Relaxed structures from a DFT study of gaseous LaO; name: lanthanum monoxide

They can include metastable forms and fragments. An ion may have rearranged or come apart. Learned potentials proposed many of the starting structures.

The neutral form of LaO (1 La and 1 O atoms, doublet), relaxed in ωB97X-D3(BJ):
2
pbc="F F F"
La 0.941 0.057 0.116
O -0.941 -0.057 -0.116

The cation of LaO (1 La and 1 O atoms, charge +1, singlet), relaxed in ωB97X-D3(BJ):
2
pbc="F F F"
La 0.918 0.075 0.112
O -0.918 -0.075 -0.112

The anion of LaO (1 La and 1 O atoms, charge -1, singlet), relaxed in ωB97X-D3(BJ):
2
pbc="F F F"
La 0.959 0.036 0.133
O -0.959 -0.036 -0.133
